Relaxed structures: P-6m2 WC(10-10) on Fm-3m NiSi2(110)

12 cells of WC(10-10) on 5 of NiSi2(110), with [1-21-1] along [1-11]; the film is strained by +3.8% and −0.4% in the plane and −1.0% along its normal. The learned potential PET-MAD placed the film on the substrate, for up to three pairs of terminations. DFT then relaxed up to 6 Å on each side of the interface, with the rest of the substrate held and the rest of the film rigid, and the same atoms of each slab alone.

The interface (60 C, 35 Ni, 70 Si and 60 W atoms), relaxed in r2SCAN+rVV10:
225
Lattice="-7.6007 5.3745 0 -3.8004 -10.7491 0 0 0 38.4" pbc="T T F"
Si -5.696 -9.32 7.367
Si -5.696 -6.797 7.365
Si -9.497 -3.945 7.367
Si -5.696 -3.946 7.367
Si -1.896 -3.945 7.367
Si -9.496 -1.422 7.365
Si -5.696 -1.422 7.365
Si -1.895 -1.422 7.365
Si -5.696 1.429 7.367
Si -5.696 3.952 7.365
Ni -11.398 -5.37 7.477
Ni -7.597 -5.37 7.477
Ni -3.797 -5.37 7.477
Ni -7.597 0.004 7.477
Ni -3.797 0.004 7.477
Si -3.798 -9.396 9.264
Si -7.599 -6.722 9.263
Si -3.799 -6.722 9.263
Si -7.598 -4.021 9.264
Si -3.798 -4.021 9.264
Si -7.599 -1.348 9.263
Si -3.799 -1.348 9.263
Si -7.598 1.353 9.264
Si -3.798 1.353 9.264
Si -7.599 4.027 9.263
Ni -5.699 -8.059 9.416
Ni -9.499 -2.685 9.416
Ni -5.699 -2.685 9.416
Ni -1.899 -2.685 9.416
Ni -5.699 2.69 9.416
Si -9.501 -6.703 11.215
Si -5.701 -6.703 11.215
Ni -7.601 -5.373 11.207
Ni -3.801 -5.373 11.207
Si -9.5 -4.045 11.214
Si -5.7 -4.045 11.214
Si -1.9 -4.045 11.214
Si -9.501 -1.328 11.215
Si -5.701 -1.328 11.215
Si -1.9 -1.328 11.215
Ni -7.601 0.001 11.207
Ni -3.801 0.001 11.207
Ni 0 0.001 11.207
Si -5.7 1.33 11.214
Si -1.899 1.33 11.214
Si -3.8 -9.405 13.093
Ni -5.701 -8.062 13.093
Si -7.601 -6.718 13.093
Si -3.8 -6.718 13.093
Si -7.601 -4.031 13.093
Si -3.8 -4.031 13.093
Ni -9.501 -2.687 13.093
Ni -5.701 -2.687 13.093
Ni -1.9 -2.687 13.093
Si -7.601 -1.344 13.093
Si -3.8 -1.344 13.093
Si -7.601 1.344 13.093
Si -3.8 1.344 13.093
Ni -5.701 2.687 13.093
Si -7.601 4.031 13.093
Ni -7.572 -5.366 14.949
Ni -7.601 0 14.946
Ni -0.029 -0.008 14.948
Si -5.701 -9.395 15.012
Si -9.51 -6.677 14.954
Si -5.7 -6.729 15.012
Ni -3.782 -5.407 15.006
Si -9.492 -4.072 14.954
Si -5.666 -4.035 14.996
Si -1.913 -4.018 15.007
Si -9.476 -1.37 14.989
Si -5.688 -1.357 15.008
Si -1.935 -1.34 14.996
Ni -3.819 0.031 15.006
Si -5.725 1.37 14.988
Si -3.79 -9.383 16.816
Si -7.611 -6.741 16.816
Ni -9.435 -2.785 16.83
Si -7.563 -1.397 16.796
Si -7.639 1.399 16.795
Ni -5.766 2.783 16.828
Ni -5.7 -8.062 16.932
Si -3.725 -6.809 16.87
Si -7.55 -4.115 16.906
Ni -5.629 -2.729 16.945
Ni -1.973 -2.646 16.943
Si -3.875 1.433 16.871
Si -7.651 4.112 16.903
Si -3.763 -4.147 16.963
Si -3.839 -1.229 16.963
Ni -7.602 0.003 18.566
Ni -3.848 -10.567 18.686
Ni -7.552 -5.562 18.691
Si -5.634 -4.191 18.708
Si -1.899 -4.09 18.743
Si -9.222 -1.53 18.689
Si -5.705 -1.283 18.745
Si -1.965 -1.186 18.707
Si -5.976 1.529 18.689
Ni -3.627 -5.683 18.842
Ni -3.971 0.306 18.843
Si -5.836 -9.298 18.906
Si -5.561 -6.829 18.906
Si -9.271 -4.051 18.881
Si -5.929 4.049 18.88
C -8.687 -2.688 20.241
C -6.505 2.685 20.24
C -4.758 -9.865 20.425
C -3.866 -7.116 20.406
C -6.635 -6.263 20.426
C -2.836 -4.439 20.429
C -5.677 -3.577 20.434
C -1.916 -1.802 20.432
C -4.758 -0.938 20.429
C -3.726 1.738 20.406
C -7.596 -0.002 20.541
C -9.496 -5.375 20.597
W -5.696 -8.064 21.221
W -8.487 -7.171 21.169
W -7.588 -4.479 21.178
W -10.507 -3.581 21.17
W -3.796 -2.689 21.209
W -6.654 -1.78 21.176
W -9.543 -0.898 21.205
W -5.65 0.894 21.206
W -8.539 1.776 21.175
W -7.605 4.476 21.177
W -4.734 -5.358 21.25
W -2.859 -0.02 21.25
C -7.135 -3.13 22.832
C -9.985 -2.246 22.833
C -5.207 2.242 22.832
C -8.057 3.126 22.831
C -5.225 -6.71 22.881
C -8.059 -5.817 22.858
C -10.934 -4.936 22.858
C -4.272 -4.025 22.868
C -3.319 -1.353 22.868
C -6.169 -0.452 22.856
C -9.023 0.448 22.856
C -2.367 1.332 22.88
W -4.274 -8.512 23.682
W -7.119 -7.615 23.682
W -3.323 -5.822 23.681
W -6.185 -4.918 23.681
W -9.027 -4.031 23.664
W -2.363 -3.14 23.673
W -5.228 -2.238 23.674
W -8.075 -1.345 23.668
W -1.407 -0.46 23.681
W -4.269 0.444 23.681
W -7.117 1.341 23.668
W -6.166 4.027 23.664
C -4.745 -9.856 25.343
C -3.795 -7.169 25.343
C -6.645 -6.273 25.343
C -9.495 -5.377 25.343
C -2.845 -4.481 25.343
C -5.695 -3.586 25.343
C -8.545 -2.69 25.343
C -1.895 -1.794 25.343
C -4.745 -0.898 25.343
C -7.595 -0.003 25.343
C -3.795 1.789 25.343
C -6.645 2.685 25.343
W -5.698 -8.062 26.167
W -8.548 -7.167 26.167
W -4.748 -5.375 26.167
W -7.598 -4.479 26.167
W -10.449 -3.583 26.167
W -3.798 -2.688 26.167
W -6.648 -1.792 26.167
W -9.498 -0.896 26.167
W -2.848 0 26.167
W -5.698 0.895 26.167
W -8.548 1.791 26.167
W -7.598 4.478 26.167
C -5.224 -6.72 27.829
C -8.075 -5.825 27.829
C -10.925 -4.929 27.829
C -4.274 -4.033 27.829
C -7.125 -3.137 27.829
C -9.975 -2.241 27.829
C -3.324 -1.346 27.829
C -6.175 -0.45 27.829
C -9.025 0.446 27.829
C -2.374 1.341 27.829
C -5.224 2.237 27.829
C -8.075 3.133 27.829
W -4.274 -8.51 28.674
W -7.124 -7.614 28.674
W -3.324 -5.822 28.674
W -6.174 -4.926 28.674
W -9.024 -4.031 28.674
W -2.373 -3.135 28.674
W -5.224 -2.239 28.674
W -8.074 -1.343 28.674
W -1.423 -0.448 28.674
W -4.274 0.448 28.674
W -7.124 1.344 28.674
W -6.174 4.031 28.674
C -4.753 -9.854 30.377
C -3.803 -7.167 30.377
C -6.653 -6.271 30.377
C -9.503 -5.376 30.377
C -2.853 -4.48 30.377
C -5.703 -3.584 30.377
C -8.553 -2.688 30.377
C -1.902 -1.792 30.377
C -4.753 -0.897 30.377
C -7.603 -0.001 30.377
C -3.803 1.79 30.377
C -6.653 2.686 30.377
W -5.702 -8.062 31.065
W -8.553 -7.167 31.065
W -4.752 -5.375 31.065
W -7.603 -4.479 31.065
W -10.453 -3.584 31.065
W -3.802 -2.688 31.065
W -6.652 -1.792 31.065
W -9.503 -0.896 31.065
W -2.852 -0.001 31.065
W -5.702 0.895 31.065
W -8.553 1.791 31.065
W -7.603 4.478 31.065

The strained slab of P-6m2 WC(10-10) alone (60 C and 60 W atoms), relaxed in r2SCAN+rVV10:
120
Lattice="-7.6007 5.3745 0 -3.8004 -10.7491 0 0 0 24" pbc="T T F"
C -4.748 -9.855 6.739
C -3.798 -7.168 6.739
C -6.649 -6.272 6.739
C -9.499 -5.377 6.739
C -2.848 -4.481 6.739
C -5.699 -3.585 6.739
C -8.549 -2.689 6.739
C -1.898 -1.794 6.739
C -4.748 -0.898 6.739
C -7.599 -0.002 6.739
C -3.799 1.789 6.739
C -6.649 2.685 6.739
W -5.699 -8.064 7.33
W -8.549 -7.168 7.33
W -4.749 -5.376 7.33
W -7.599 -4.481 7.33
W -10.449 -3.585 7.33
W -3.799 -2.689 7.33
W -6.649 -1.793 7.33
W -9.499 -0.898 7.33
W -2.849 -0.002 7.33
W -5.699 0.894 7.33
W -8.549 1.79 7.33
W -7.599 4.477 7.33
C -5.223 -6.721 9.033
C -8.074 -5.825 9.033
C -10.924 -4.929 9.033
C -4.273 -4.033 9.033
C -7.124 -3.137 9.033
C -9.974 -2.242 9.033
C -3.323 -1.346 9.033
C -6.173 -0.45 9.033
C -9.024 0.446 9.033
C -2.373 1.341 9.033
C -5.223 2.237 9.033
C -8.074 3.133 9.033
W -4.273 -8.512 9.85
W -7.123 -7.616 9.85
W -3.323 -5.825 9.85
W -6.173 -4.929 9.85
W -9.024 -4.033 9.85
W -2.373 -3.137 9.85
W -5.223 -2.242 9.85
W -8.073 -1.346 9.85
W -1.423 -0.45 9.85
W -4.273 0.446 9.85
W -7.123 1.341 9.85
W -6.173 4.029 9.85
C -4.747 -9.856 11.52
C -3.797 -7.169 11.52
C -6.647 -6.273 11.52
C -9.497 -5.378 11.52
C -2.847 -4.482 11.52
C -5.697 -3.586 11.52
C -8.547 -2.69 11.52
C -1.897 -1.795 11.52
C -4.747 -0.899 11.52
C -7.597 -0.003 11.52
C -3.797 1.789 11.52
C -6.647 2.684 11.52
W -5.7 -8.063 12.344
W -8.55 -7.167 12.344
W -4.75 -5.375 12.344
W -7.6 -4.48 12.344
W -10.451 -3.584 12.344
W -3.8 -2.688 12.344
W -6.65 -1.792 12.344
W -9.501 -0.897 12.344
W -2.85 -0.001 12.344
W -5.7 0.895 12.344
W -8.55 1.791 12.344
W -7.6 4.478 12.344
C -5.227 -6.721 14.006
C -8.077 -5.825 14.006
C -10.927 -4.929 14.006
C -4.277 -4.033 14.006
C -7.127 -3.138 14.006
C -9.977 -2.242 14.006
C -3.326 -1.346 14.006
C -6.177 -0.45 14.006
C -9.027 0.445 14.006
C -2.376 1.341 14.006
C -5.227 2.237 14.006
C -8.077 3.133 14.006
W -4.276 -8.51 14.852
W -7.126 -7.614 14.852
W -3.326 -5.823 14.852
W -6.176 -4.927 14.852
W -9.026 -4.031 14.852
W -2.376 -3.135 14.852
W -5.226 -2.24 14.852
W -8.076 -1.344 14.852
W -1.425 -0.448 14.852
W -4.276 0.448 14.852
W -7.126 1.343 14.852
W -6.176 4.031 14.852
C -4.755 -9.855 16.555
C -3.805 -7.168 16.555
C -6.655 -6.272 16.555
C -9.505 -5.376 16.555
C -2.855 -4.48 16.555
C -5.705 -3.584 16.555
C -8.555 -2.689 16.555
C -1.905 -1.793 16.555
C -4.755 -0.897 16.555
C -7.605 -0.001 16.555
C -3.805 1.79 16.555
C -6.655 2.686 16.555
W -5.705 -8.063 17.242
W -8.555 -7.167 17.242
W -4.754 -5.376 17.242
W -7.605 -4.48 17.242
W -10.455 -3.584 17.242
W -3.804 -2.688 17.242
W -6.655 -1.793 17.242
W -9.505 -0.897 17.242
W -2.854 -0.001 17.242
W -5.705 0.895 17.242
W -8.555 1.791 17.242
W -7.605 4.478 17.242
